Relaxed structures from a DFT study of these cases:
- MoO2Cl2 adsorbed on a full inhibitor layer of acetic acid (bound by AcOH → C2H3O2* + ½ H2; 6.7 per nm²) on bare Cu(111)
- the reaction [C2H3O2]* + MoO2Cl2 → Cl* + [C2H3O2]MoO2Cl* at a full inhibitor layer of acetic acid (bound by AcOH → C2H3O2* + ½ H2; 6.7 per nm²) on bare Cu(111)
- the reaction MoO2Cl2 → MoO2Cl* + Cl* at a full inhibitor layer of acetic acid (bound by AcOH → C2H3O2* + ½ H2; 6.7 per nm²) on bare Cu(111)
- MoO2Cl2 adsorbed on a full inhibitor layer of acetic acid (bound by AcOH → C2H3O2* + ½ H2; 6.7 per nm²), less one molecule per cell, on bare Cu(111)
- the reaction MoO2Cl2 → MoO2Cl* + Cl* at a full inhibitor layer of acetic acid (bound by AcOH → C2H3O2* + ½ H2; 6.7 per nm²), less one molecule per cell, on bare Cu(111)

They can include metastable forms and reference structures, such as a clean host or a free molecule. Learned potentials proposed many of the starting structures, and made any amorphous part.

A slab (C18Cl2Cu108H27MoO20), relaxed in r2SCAN+rVV10 with the first 54 atoms held:
176
Lattice="13.0813 0 0 -6.5407 11.3288 0 0 0 25" pbc="T T F"
Cu 2.907 0 6
Cu 7.267 0 6
Cu 11.628 0 6
Cu 0.727 1.259 6
Cu 5.087 1.259 6
Cu 9.448 1.259 6
Cu -1.454 2.518 6
Cu 2.907 2.518 6
Cu 7.267 2.518 6
Cu 0.727 3.776 6
Cu 5.087 3.776 6
Cu 9.448 3.776 6
Cu -1.454 5.035 6
Cu 2.907 5.035 6
Cu 7.267 5.035 6
Cu -3.634 6.294 6
Cu 0.727 6.294 6
Cu 5.087 6.294 6
Cu -1.454 7.553 6
Cu 2.907 7.553 6
Cu 7.267 7.553 6
Cu -3.634 8.811 6
Cu 0.727 8.811 6
Cu 5.087 8.811 6
Cu -5.814 10.07 6
Cu -1.453 10.07 6
Cu 2.907 10.07 6
Cu 1.454 0 8.056
Cu 5.814 0 8.056
Cu 10.174 0 8.056
Cu -0.727 1.259 8.056
Cu 3.634 1.259 8.056
Cu 7.994 1.259 8.056
Cu 1.454 2.518 8.056
Cu 5.814 2.518 8.056
Cu 10.174 2.518 8.056
Cu -0.727 3.776 8.056
Cu 3.634 3.776 8.056
Cu 7.994 3.776 8.056
Cu -2.907 5.035 8.056
Cu 1.454 5.035 8.056
Cu 5.814 5.035 8.056
Cu -0.727 6.294 8.056
Cu 3.634 6.294 8.056
Cu 7.994 6.294 8.056
Cu -2.907 7.553 8.056
Cu 1.454 7.553 8.056
Cu 5.814 7.553 8.056
Cu -5.087 8.811 8.056
Cu -0.727 8.811 8.056
Cu 3.634 8.811 8.056
Cu -2.907 10.07 8.056
Cu 1.454 10.07 8.056
Cu 5.814 10.07 8.056
Cu 6.52 1.226 10.079
Cu 10.888 1.231 10.116
Cu 2.188 1.256 10.131
Cu 0.012 2.468 10.085
Cu 4.351 2.506 10.143
Cu 8.725 2.508 10.082
Cu 2.166 3.753 10.128
Cu 6.526 3.758 10.073
Cu 10.899 3.775 10.076
Cu -0.019 4.987 10.093
Cu 4.342 5.022 10.114
Cu 8.687 5.031 10.078
Cu -2.18 6.291 10.11
Cu 2.164 6.275 10.103
Cu 6.526 6.29 10.129
Cu -0.014 7.53 10.091
Cu 4.347 7.535 10.125
Cu 8.704 7.543 10.117
Cu -2.2 8.799 10.131
Cu 2.187 8.808 10.088
Cu -0.001 10.027 10.077
Cu -4.387 10.058 10.149
Cu 4.354 10.058 10.131
Cu -2.196 11.317 10.118
Cu 2.168 11.32 10.113
Cu 6.539 8.785 10.151
Cu 6.535 11.292 10.158
Cu 7.277 2.462 12.045
Cu 11.609 2.505 12.042
Cu 0.72 3.684 12.139
Cu 9.43 3.747 12.068
Cu 5.123 3.769 12.132
Cu 2.878 5.026 12.131
Cu 7.262 4.966 12.112
Cu 0.685 6.21 12.07
Cu 9.44 6.276 12.088
Cu 2.87 7.536 12.119
Cu 0.747 8.738 12.09
Cu 5.045 8.788 12.132
Cu -1.438 10.054 12.102
Cu 2.883 10.11 12.143
Cu -3.611 11.317 12.134
Cu 0.707 11.278 12.087
Cu 11.606 0.003 12.195
Cu 0.786 1.2 12.159
Cu 5.115 1.293 12.165
Cu 9.433 1.274 12.157
Cu 2.945 2.542 12.223
Cu -1.464 5.026 12.168
Cu 5.045 6.29 12.153
Cu 7.277 7.478 12.203
Cu -1.449 7.579 12.174
Cu -3.637 8.795 12.156
Cu 7.222 10.013 12.24
O -0.565 3.118 13.726
O 1.851 8.042 13.834
O -0.324 10.513 13.786
O 6.389 4.279 13.878
O -0.005 5.718 13.861
O 8.75 1.63 14.025
Cl 9.882 4.964 13.975
O 2.864 0.021 14.079
O 2.621 5.043 14.067
O 5.122 6.104 14.12
O 7.697 7.173 14.143
O -3.623 8.559 14.084
O 4.989 8.781 14.065
O 2.574 10.134 14.127
O 11.485 0.322 14.205
O 5.442 1.242 14.17
O 3.122 2.867 14.191
O -1.12 7.625 14.161
O 6.956 9.83 14.224
O 0.967 1.143 14.314
C 5.79 0.114 14.567
C 5.811 5.183 14.591
C -0.535 6.61 14.599
C 2.227 9.024 14.572
C 2.832 3.982 14.707
C -4.418 7.791 14.68
C 5.935 9.281 14.723
C 1.971 0.477 14.803
Mo -0.955 1.778 14.871
C 9.089 2.115 15.123
O 10.294 2.375 15.479
H 7.061 2.41 15.712
C 2.212 8.777 16.049
C -0.801 11.088 16.02
C 5.988 5.1 16.077
C -0.471 6.354 16.076
C -4.167 7.553 16.145
H -1.337 10.141 16.119
C 8.052 2.408 16.159
C 2.701 4.046 16.205
H -3.55 6.653 16.226
C 5.8 9.245 16.221
C 2.104 0.284 16.276
H 7.042 5.269 16.298
H -1.018 5.431 16.287
H 2.776 7.866 16.252
H 5.728 4.104 16.434
H 0.567 6.183 16.364
H 1.182 8.607 16.366
H 0.218 10.927 16.376
H 1.682 3.755 16.472
H 5.317 8.318 16.525
H 5.157 10.077 16.521
H -3.694 10.84 16.454
H 5.261 0.543 16.602
H 8.276 3.362 16.632
H 2.878 5.06 16.561
H 5.381 5.852 16.574
H -0.9 7.177 16.643
H -3.617 8.384 16.581
H 2.637 9.619 16.591
H 1.154 0.026 16.732
H 2.433 1.221 16.727
H 3.386 3.347 16.683
H 7.985 7.377 16.683
H 6.763 9.356 16.713
H 8.117 1.641 16.936
Cl -0.426 2.098 17.126

A slab (C18Cl2Cu108H27MoO20), relaxed in r2SCAN+rVV10 with the first 54 atoms held:
176
Lattice="13.0813 0 0 -6.5407 11.3288 0 0 0 25" pbc="T T F"
Cu 2.907 0 6
Cu 7.267 0 6
Cu 11.628 0 6
Cu 0.727 1.259 6
Cu 5.087 1.259 6
Cu 9.448 1.259 6
Cu -1.454 2.518 6
Cu 2.907 2.518 6
Cu 7.267 2.518 6
Cu 0.727 3.776 6
Cu 5.087 3.776 6
Cu 9.448 3.776 6
Cu -1.454 5.035 6
Cu 2.907 5.035 6
Cu 7.267 5.035 6
Cu -3.634 6.294 6
Cu 0.727 6.294 6
Cu 5.087 6.294 6
Cu -1.454 7.553 6
Cu 2.907 7.553 6
Cu 7.267 7.553 6
Cu -3.634 8.811 6
Cu 0.727 8.811 6
Cu 5.087 8.811 6
Cu -5.814 10.07 6
Cu -1.453 10.07 6
Cu 2.907 10.07 6
Cu 1.454 0 8.056
Cu 5.814 0 8.056
Cu 10.174 0 8.056
Cu -0.727 1.259 8.056
Cu 3.634 1.259 8.056
Cu 7.994 1.259 8.056
Cu 1.454 2.518 8.056
Cu 5.814 2.518 8.056
Cu 10.174 2.518 8.056
Cu -0.727 3.776 8.056
Cu 3.634 3.776 8.056
Cu 7.994 3.776 8.056
Cu -2.907 5.035 8.056
Cu 1.454 5.035 8.056
Cu 5.814 5.035 8.056
Cu -0.727 6.294 8.056
Cu 3.634 6.294 8.056
Cu 7.994 6.294 8.056
Cu -2.907 7.553 8.056
Cu 1.454 7.553 8.056
Cu 5.814 7.553 8.056
Cu -5.087 8.811 8.056
Cu -0.727 8.811 8.056
Cu 3.634 8.811 8.056
Cu -2.907 10.07 8.056
Cu 1.454 10.07 8.056
Cu 5.814 10.07 8.056
Cu 6.521 1.228 10.083
Cu 10.891 1.231 10.114
Cu 2.19 1.258 10.133
Cu 0.014 2.47 10.083
Cu 4.353 2.508 10.147
Cu 8.727 2.512 10.081
Cu -2.18 3.777 10.077
Cu 2.167 3.754 10.128
Cu 6.527 3.758 10.072
Cu -0.019 4.988 10.093
Cu 4.343 5.024 10.118
Cu 8.69 5.033 10.076
Cu -2.178 6.291 10.113
Cu 2.165 6.276 10.102
Cu 6.523 6.292 10.132
Cu -0.013 7.532 10.091
Cu 4.348 7.533 10.131
Cu 8.706 7.543 10.118
Cu -2.2 8.8 10.128
Cu 2.189 8.808 10.089
Cu 0.001 10.029 10.078
Cu 4.357 10.058 10.134
Cu -2.195 11.32 10.12
Cu 2.168 11.319 10.113
Cu 6.54 8.786 10.152
Cu -4.386 10.059 10.152
Cu 6.536 11.294 10.161
Cu 7.28 2.465 12.046
Cu 11.61 2.503 12.037
Cu 9.439 1.276 12.146
Cu 0.72 3.685 12.138
Cu 5.127 3.77 12.134
Cu 9.435 3.75 12.069
Cu 2.875 5.027 12.13
Cu 7.27 4.97 12.101
Cu 0.686 6.213 12.067
Cu 9.443 6.276 12.092
Cu 2.869 7.536 12.123
Cu 0.747 8.739 12.091
Cu 5.046 8.785 12.134
Cu -1.438 10.051 12.094
Cu 2.887 10.109 12.142
Cu -3.609 11.319 12.14
Cu 0.708 11.281 12.093
Cu 11.607 0.003 12.202
Cu 0.785 1.203 12.157
Cu 5.117 1.294 12.174
Cu 2.946 2.544 12.223
Cu -1.461 5.027 12.177
Cu 5.042 6.287 12.173
Cu 7.277 7.479 12.202
Cu -1.451 7.579 12.171
Cu -3.637 8.796 12.155
Cu 7.222 10.015 12.241
O -0.585 3.137 13.714
O 1.852 8.05 13.841
O -0.319 10.495 13.776
O 6.378 4.239 13.851
O -0.014 5.722 13.856
O 8.745 1.635 14.002
Cl 9.863 4.961 13.984
O 2.846 0.03 14.087
O 2.62 5.044 14.067
O 7.699 7.182 14.142
O -3.625 8.571 14.085
O 4.989 8.773 14.069
O 2.576 10.144 14.124
O 11.483 0.329 14.219
O 5.432 1.213 14.184
O 3.133 2.87 14.188
O 5.142 6.076 14.151
O -1.121 7.632 14.162
O 6.949 9.836 14.225
O 0.952 1.163 14.3
C 5.759 0.074 14.565
C 5.851 5.157 14.591
C -0.536 6.616 14.598
C 2.229 9.035 14.573
C 2.853 3.988 14.707
C -4.419 7.802 14.68
C 5.933 9.279 14.725
C 1.946 0.49 14.8
Mo -0.971 1.801 14.866
C 9.07 2.065 15.126
O 10.264 2.357 15.492
H 7.045 2.345 15.722
H -1.54 10.093 16.017
C -0.919 10.992 15.998
C 6.124 5.073 16.061
C -0.456 6.363 16.074
C -4.166 7.568 16.146
C 2.221 8.794 16.052
C 8.022 2.224 16.181
C 2.768 4.061 16.208
H 7.204 5.1 16.207
H -3.468 6.73 16.223
C 5.803 9.238 16.223
C 2.055 0.295 16.274
H -1.019 5.452 16.295
H 0.582 6.171 16.348
H 2.822 7.905 16.255
H 1.201 8.581 16.373
H 0.061 10.718 16.391
H 1.747 3.808 16.506
H 5.761 4.123 16.453
H 5.315 8.313 16.525
H 5.166 10.072 16.529
H -3.771 10.829 16.465
H 5.18 0.456 16.597
H 2.992 5.07 16.551
H 5.653 5.9 16.586
H -0.862 7.196 16.645
H -3.698 8.44 16.598
H 2.616 9.652 16.591
H 1.092 0.07 16.72
H 2.41 1.223 16.726
H 3.442 3.34 16.668
H 8 7.302 16.67
H 6.769 9.339 16.712
H 8.027 1.313 16.787
H 8.271 3.054 16.838
Cl -0.42 2.19 17.106

A slab (C18Cl2Cu108H27MoO20, net moment 1 μB), relaxed in r2SCAN+rVV10 with the first 54 atoms held:
176
Lattice="13.0813 0 0 -6.5407 11.3288 0 0 0 25" pbc="T T F"
Cu 2.907 0 6
Cu 7.267 0 6
Cu 11.628 0 6
Cu 0.727 1.259 6
Cu 5.087 1.259 6
Cu 9.448 1.259 6
Cu -1.454 2.518 6
Cu 2.907 2.518 6
Cu 7.267 2.518 6
Cu 0.727 3.776 6
Cu 5.087 3.776 6
Cu 9.448 3.776 6
Cu -1.454 5.035 6
Cu 2.907 5.035 6
Cu 7.267 5.035 6
Cu -3.634 6.294 6
Cu 0.727 6.294 6
Cu 5.087 6.294 6
Cu -1.454 7.553 6
Cu 2.907 7.553 6
Cu 7.267 7.553 6
Cu -3.634 8.811 6
Cu 0.727 8.811 6
Cu 5.087 8.811 6
Cu -5.814 10.07 6
Cu -1.453 10.07 6
Cu 2.907 10.07 6
Cu 1.454 0 8.056
Cu 5.814 0 8.056
Cu 10.174 0 8.056
Cu -0.727 1.259 8.056
Cu 3.634 1.259 8.056
Cu 7.994 1.259 8.056
Cu 1.454 2.518 8.056
Cu 5.814 2.518 8.056
Cu 10.174 2.518 8.056
Cu -0.727 3.776 8.056
Cu 3.634 3.776 8.056
Cu 7.994 3.776 8.056
Cu -2.907 5.035 8.056
Cu 1.454 5.035 8.056
Cu 5.814 5.035 8.056
Cu -0.727 6.294 8.056
Cu 3.634 6.294 8.056
Cu 7.994 6.294 8.056
Cu -2.907 7.553 8.056
Cu 1.454 7.553 8.056
Cu 5.814 7.553 8.056
Cu -5.087 8.811 8.056
Cu -0.727 8.811 8.056
Cu 3.634 8.811 8.056
Cu -2.907 10.07 8.056
Cu 1.454 10.07 8.056
Cu 5.814 10.07 8.056
Cu 6.52 1.227 10.082
Cu 10.892 1.23 10.118
Cu 2.188 1.256 10.131
Cu 0.015 2.468 10.084
Cu 4.352 2.506 10.144
Cu 8.726 2.51 10.08
Cu 2.167 3.752 10.125
Cu 6.527 3.756 10.073
Cu 10.901 3.772 10.078
Cu -0.02 4.988 10.092
Cu 4.342 5.022 10.115
Cu 8.689 5.03 10.076
Cu -2.179 6.289 10.111
Cu 2.163 6.275 10.102
Cu 6.524 6.289 10.13
Cu -0.014 7.531 10.09
Cu 4.347 7.533 10.128
Cu 8.704 7.541 10.116
Cu -2.201 8.798 10.128
Cu 2.188 8.807 10.089
Cu 0 10.027 10.079
Cu 4.355 10.058 10.134
Cu -2.197 11.318 10.118
Cu 2.167 11.319 10.111
Cu 6.538 8.784 10.15
Cu -4.388 10.057 10.15
Cu 6.534 11.291 10.162
Cu 7.28 2.462 12.049
Cu 11.621 2.502 12.046
Cu 9.442 1.276 12.143
Cu 0.72 3.689 12.133
Cu 9.436 3.749 12.067
Cu 5.126 3.77 12.132
Cu 2.877 5.027 12.129
Cu 7.268 4.968 12.106
Cu 0.685 6.211 12.068
Cu 9.442 6.276 12.089
Cu 2.868 7.536 12.122
Cu 0.745 8.738 12.091
Cu 5.042 8.786 12.132
Cu -1.44 10.05 12.095
Cu 2.884 10.11 12.141
Cu -3.611 11.316 12.136
Cu 0.705 11.278 12.093
Cu 11.605 0.003 12.213
Cu 0.781 1.201 12.156
Cu 5.115 1.294 12.17
Cu 2.945 2.543 12.215
Cu -1.462 5.025 12.175
Cu 5.043 6.288 12.163
Cu 7.274 7.477 12.201
Cu -1.452 7.577 12.17
Cu -3.639 8.793 12.154
Cu 7.22 10.011 12.241
O -0.607 3.153 13.743
O 1.851 8.051 13.838
O -0.336 10.498 13.781
O 6.373 4.251 13.86
O -0.002 5.727 13.861
O 8.719 1.656 13.984
Cl 9.864 4.969 13.978
O 2.848 0.019 14.08
O 2.622 5.04 14.064
O 5.13 6.087 14.136
O 7.692 7.175 14.141
O -3.63 8.561 14.083
O 4.977 8.774 14.066
O 2.557 10.151 14.121
O 11.461 0.305 14.228
O 5.423 1.221 14.178
O 3.106 2.86 14.181
O -1.124 7.63 14.159
O 6.944 9.823 14.223
O 0.95 1.143 14.285
C 5.755 0.085 14.566
C 5.828 5.165 14.589
C -0.536 6.617 14.598
C 2.218 9.04 14.571
C 2.832 3.978 14.702
C -4.425 7.794 14.679
C 5.925 9.273 14.723
C 1.944 0.478 14.79
Mo -0.981 1.784 14.858
C 9.052 2.086 15.108
O 10.246 2.358 15.475
H 7.021 2.35 15.705
C 2.204 8.802 16.049
C -0.897 11.024 16.007
C 6.063 5.081 16.066
C -0.47 6.362 16.075
C -4.173 7.559 16.144
H -1.484 10.104 16.053
C 8.005 2.278 16.159
C 2.726 4.043 16.202
H 7.136 5.16 16.242
H -3.503 6.699 16.223
C 5.795 9.233 16.221
C 2.052 0.285 16.265
H -1.025 5.445 16.288
H 2.786 7.903 16.257
H 5.736 4.112 16.442
H 0.567 6.182 16.361
H 1.178 8.611 16.368
H 0.097 10.797 16.394
H 1.705 3.773 16.485
H 5.296 8.314 16.523
H 5.168 10.075 16.526
H -3.764 10.828 16.458
H 5.182 0.484 16.596
H 2.93 5.053 16.553
H 5.539 5.882 16.582
H -0.891 7.19 16.642
H -3.676 8.418 16.591
H 2.613 9.655 16.587
H 1.091 0.046 16.708
H 2.391 1.218 16.718
H 3.403 3.329 16.667
H 7.987 7.325 16.673
H 6.761 9.324 16.709
H 8.044 1.413 16.828
H 8.24 3.157 16.756
Cl -0.449 2.145 17.112
